Relaxed structures: P63/mcm Nb5N6(0001) on C2/m Nb2Se(100)

4 cells of Nb5N6(0001) on 3 of Nb2Se(100), with [1-100] along [001]; the film is strained by +3.4% and −1.2% in the plane and −0.7% along its normal. The learned potential PET-MAD placed the film on the substrate, for up to three pairs of terminations. DFT then relaxed up to 6 Å on each side of the interface, with the rest of the substrate held and the rest of the film rigid, and the same atoms of each slab alone.

The interface (72 N, 108 Nb and 24 Se atoms), relaxed in r2SCAN+rVV10:
204
Lattice="0 9.3116 0 -10.2791 0 0 0 0 43.2" pbc="T T F"
Se -8.566 2.308 7.184
Se -5.139 2.308 7.184
Se -1.713 2.308 7.184
Nb -6.854 4.332 7.337
Nb -3.428 4.332 7.337
Nb -0.001 4.332 7.337
Nb -8.564 6.531 7.685
Nb -5.138 6.531 7.685
Nb -1.711 6.531 7.685
Se -6.853 8.538 8.049
Se -3.427 8.538 8.049
Se 0 8.538 8.049
Nb -10.277 1.603 9.168
Nb -6.851 1.603 9.168
Nb -3.425 1.603 9.168
Nb -8.565 3.943 9.54
Nb -5.139 3.943 9.54
Nb -1.712 3.943 9.54
Nb -6.852 6.265 9.837
Nb -3.426 6.265 9.837
Nb 0.001 6.265 9.837
Nb -8.567 8.632 10.126
Nb -5.141 8.632 10.126
Nb -1.714 8.632 10.126
Se -8.566 1.712 11.177
Se -5.139 1.712 11.177
Se -1.713 1.712 11.177
Nb -6.853 3.658 11.959
Nb -3.426 3.658 11.959
Nb 0 3.658 11.959
Nb -8.566 5.97 11.982
Nb -5.14 5.97 11.982
Nb -1.713 5.97 11.982
Se -6.853 7.956 12.11
Se -3.426 7.956 12.11
Se 0 7.956 12.11
Se -6.853 1.972 14.219
Se -3.426 1.972 14.219
Se 0 1.972 14.219
Nb -8.566 3.958 14.346
Nb -5.14 3.958 14.346
Nb -1.713 3.958 14.346
Nb -6.853 6.27 14.369
Nb -3.426 6.27 14.369
Nb 0 6.27 14.369
Se -8.55 8.222 15.124
Se -5.163 8.224 15.123
Se -1.716 8.234 15.129
Nb -8.555 1.312 16.213
Nb -5.15 1.316 16.209
Nb -1.712 1.316 16.226
Nb -6.857 3.686 16.527
Nb -3.414 3.68 16.543
Nb -0.015 3.672 16.538
Nb -1.72 5.949 16.742
Nb -8.545 5.954 16.795
Nb -5.168 5.96 16.799
Nb -10.249 8.368 17.105
Nb -3.465 8.362 17.104
Nb -6.859 8.294 17.151
Se -6.854 1.345 18.322
Se -10.278 1.419 18.295
Se -3.428 1.42 18.293
Nb -8.483 3.373 18.65
Nb -5.212 3.379 18.627
Nb -1.708 3.428 18.78
Nb -0.119 5.682 18.926
Nb -3.373 5.69 18.996
Se -1.728 7.744 18.972
Nb -6.862 5.579 19.182
Se -8.573 7.62 19.154
Se -5.137 7.647 19.151
Nb -4.348 4.109 21.243
Nb -9.415 4.158 21.239
Nb -6.898 8.754 21.197
Nb -1.728 8.792 21.305
N -6.051 0.907 22.189
N -0.897 0.959 22.244
N -3.495 2.628 22.235
N -3.475 5.621 22.192
N -6.107 7.311 22.217
N -0.919 7.317 22.247
N -8.532 8.811 22.233
N -3.391 8.81 22.233
N -8.633 2.65 22.25
N -5.996 4.158 22.282
N -0.831 4.15 22.251
N -8.592 5.611 22.257
Nb -7.751 1.087 23.516
Nb -2.622 1.114 23.544
Nb -5.222 2.536 23.536
Nb -0.075 2.55 23.54
Nb -2.542 4.119 23.528
Nb -5.186 5.752 23.533
Nb -0.047 5.752 23.543
Nb -7.794 7.202 23.544
Nb -2.656 7.187 23.541
Nb -5.12 8.768 23.531
Nb -7.689 4.11 23.569
Nb -10.243 8.777 23.564
N -6.019 0.985 24.846
N -0.882 0.996 24.87
N -8.615 2.58 24.868
N -3.482 2.596 24.857
N -6.001 4.171 24.878
N -0.871 4.168 24.873
N -8.596 5.663 24.874
N -3.456 5.651 24.85
N -0.908 7.248 24.865
N -6.045 7.252 24.854
N -8.568 8.83 24.872
N -3.437 8.827 24.866
Nb -9.441 4.118 26.038
Nb -4.298 4.112 26.035
Nb -6.866 8.769 26.039
Nb -1.735 8.764 26.041
Nb -9.442 1.071 26.122
Nb -4.303 1.066 26.122
Nb -6.873 5.727 26.119
Nb -1.733 5.717 26.114
N -7.75 0.994 27.357
N -2.61 0.994 27.357
N -10.251 2.592 27.354
N -5.111 2.592 27.354
N -7.751 4.191 27.358
N -2.611 4.191 27.358
N -5.18 5.65 27.357
N -0.041 5.65 27.357
N -7.681 7.248 27.354
N -2.542 7.248 27.354
N -5.181 8.847 27.358
N -0.041 8.847 27.358
Nb -6.03 1.087 28.677
Nb -0.89 1.087 28.677
Nb -8.542 2.592 28.68
Nb -3.402 2.592 28.68
Nb -6.03 4.099 28.679
Nb -0.89 4.099 28.679
Nb -8.6 5.742 28.677
Nb -3.46 5.742 28.677
Nb -5.972 7.248 28.68
Nb -0.832 7.248 28.68
Nb -8.6 8.755 28.679
Nb -3.46 8.755 28.679
N -7.749 0.995 30.002
N -2.609 0.995 30.002
N -10.25 2.594 30.004
N -5.111 2.594 30.004
N -7.75 4.19 30
N -2.611 4.19 30
N -5.179 5.65 30.002
N -0.04 5.65 30.002
N -7.681 7.25 30.004
N -2.541 7.25 30.004
N -5.18 8.846 30
N -0.041 8.846 30
Nb -9.452 1.059 31.264
Nb -4.312 1.059 31.264
Nb -9.445 4.128 31.265
Nb -4.305 4.128 31.265
Nb -6.882 5.715 31.264
Nb -1.742 5.715 31.264
Nb -6.875 8.784 31.265
Nb -1.735 8.784 31.265
N -6.024 1 32.531
N -0.884 1 32.531
N -8.629 2.6 32.523
N -3.489 2.6 32.523
N -5.995 4.188 32.529
N -0.855 4.188 32.529
N -8.594 5.656 32.531
N -3.454 5.656 32.531
N -6.059 7.256 32.523
N -0.92 7.256 32.523
N -8.565 8.844 32.529
N -3.425 8.844 32.529
Nb -7.755 1.104 33.837
Nb -2.615 1.104 33.837
Nb -5.21 2.542 33.84
Nb -0.07 2.542 33.84
Nb -7.689 4.13 33.823
Nb -2.549 4.13 33.823
Nb -5.185 5.76 33.837
Nb -0.046 5.76 33.837
Nb -7.779 7.198 33.84
Nb -2.64 7.198 33.84
Nb -10.259 8.786 33.823
Nb -5.119 8.786 33.823
N -6.046 0.963 35.183
N -0.907 0.963 35.183
N -8.635 2.651 35.174
N -3.495 2.651 35.174
N -5.978 4.151 35.169
N -0.838 4.151 35.169
N -8.616 5.618 35.183
N -3.476 5.618 35.183
N -6.065 7.306 35.174
N -0.925 7.306 35.174
N -8.547 8.806 35.169
N -3.408 8.806 35.169
Nb -9.45 4.137 36.054
Nb -4.311 4.137 36.054
Nb -6.881 8.793 36.054
Nb -1.741 8.793 36.054

The strained slab of P63/mcm Nb5N6(0001) alone (72 N and 60 Nb atoms), relaxed in r2SCAN+rVV10:
132
Lattice="0 9.3116 0 -10.2791 0 0 0 0 28" pbc="T T F"
Nb -9.463 4.127 6.615
Nb -4.324 4.127 6.615
Nb -6.893 8.783 6.615
Nb -1.754 8.783 6.615
N -6.057 0.947 7.516
N -0.917 0.947 7.516
N -8.653 2.636 7.515
N -3.513 2.636 7.515
N -5.997 4.145 7.518
N -0.858 4.145 7.518
N -8.626 5.602 7.516
N -3.487 5.602 7.516
N -6.083 7.292 7.515
N -0.944 7.292 7.515
N -8.567 8.801 7.518
N -3.428 8.801 7.518
Nb -7.779 1.1 8.848
Nb -2.64 1.1 8.848
Nb -5.209 5.755 8.848
Nb -0.07 5.755 8.848
Nb -5.241 2.524 8.85
Nb -0.101 2.524 8.85
Nb -7.696 4.108 8.861
Nb -2.556 4.108 8.861
Nb -7.811 7.18 8.85
Nb -2.671 7.18 8.85
Nb -10.265 8.763 8.861
Nb -5.126 8.763 8.861
N -6.04 0.978 10.163
N -0.9 0.978 10.163
N -8.645 2.591 10.163
N -3.505 2.591 10.163
N -6.006 4.165 10.17
N -0.867 4.165 10.17
N -8.61 5.634 10.163
N -3.47 5.634 10.163
N -6.075 7.247 10.163
N -0.935 7.247 10.163
N -8.576 8.821 10.17
N -3.437 8.821 10.17
Nb -9.46 1.058 11.446
Nb -4.32 1.058 11.446
Nb -9.45 4.107 11.377
Nb -4.31 4.107 11.377
Nb -6.89 5.714 11.446
Nb -1.75 5.714 11.446
Nb -6.88 8.763 11.377
Nb -1.74 8.763 11.377
N -7.764 0.982 12.678
N -2.625 0.982 12.678
N -10.266 2.58 12.675
N -5.126 2.58 12.675
N -7.765 4.179 12.679
N -2.626 4.179 12.679
N -5.195 5.638 12.678
N -0.055 5.638 12.678
N -7.696 7.236 12.675
N -2.556 7.236 12.675
N -5.196 8.835 12.679
N -0.056 8.835 12.679
Nb -6.045 1.075 13.999
Nb -0.905 1.075 13.999
Nb -8.556 2.58 14.001
Nb -3.417 2.58 14.001
Nb -6.045 4.087 14.001
Nb -0.905 4.087 14.001
Nb -8.614 5.73 13.999
Nb -3.475 5.73 13.999
Nb -5.987 7.236 14.001
Nb -0.847 7.236 14.001
Nb -8.614 8.743 14.001
Nb -3.475 8.743 14.001
N -7.764 0.983 15.323
N -2.624 0.983 15.323
N -10.265 2.582 15.325
N -5.125 2.582 15.325
N -7.765 4.178 15.321
N -2.625 4.178 15.321
N -5.194 5.638 15.323
N -0.054 5.638 15.323
N -7.695 7.238 15.325
N -2.556 7.238 15.325
N -5.195 8.834 15.321
N -0.055 8.834 15.321
Nb -9.466 1.047 16.586
Nb -4.327 1.047 16.586
Nb -9.459 4.116 16.586
Nb -4.32 4.116 16.586
Nb -6.896 5.703 16.586
Nb -1.757 5.703 16.586
Nb -6.889 8.772 16.586
Nb -1.75 8.772 16.586
N -8.644 2.588 17.844
N -3.504 2.588 17.844
N -6.01 4.176 17.85
N -0.87 4.176 17.85
N -6.074 7.244 17.844
N -0.934 7.244 17.844
N -8.579 8.832 17.85
N -3.44 8.832 17.85
N -6.038 0.988 17.852
N -0.899 0.988 17.852
N -8.608 5.644 17.852
N -3.469 5.644 17.852
Nb -7.704 4.118 19.144
Nb -2.564 4.118 19.144
Nb -10.273 8.774 19.144
Nb -5.134 8.774 19.144
Nb -7.77 1.092 19.159
Nb -2.63 1.092 19.159
Nb -5.224 2.53 19.161
Nb -0.085 2.53 19.161
Nb -5.2 5.748 19.159
Nb -0.06 5.748 19.159
Nb -7.794 7.186 19.161
Nb -2.654 7.186 19.161
N -6.061 0.951 20.505
N -0.921 0.951 20.505
N -8.649 2.639 20.495
N -3.51 2.639 20.495
N -5.992 4.139 20.491
N -0.853 4.139 20.491
N -8.631 5.606 20.505
N -3.491 5.606 20.505
N -6.08 7.294 20.495
N -0.94 7.294 20.495
N -8.562 8.794 20.491
N -3.422 8.794 20.491
Nb -9.465 4.125 21.375
Nb -4.326 4.125 21.375
Nb -6.895 8.781 21.375
Nb -1.756 8.781 21.375
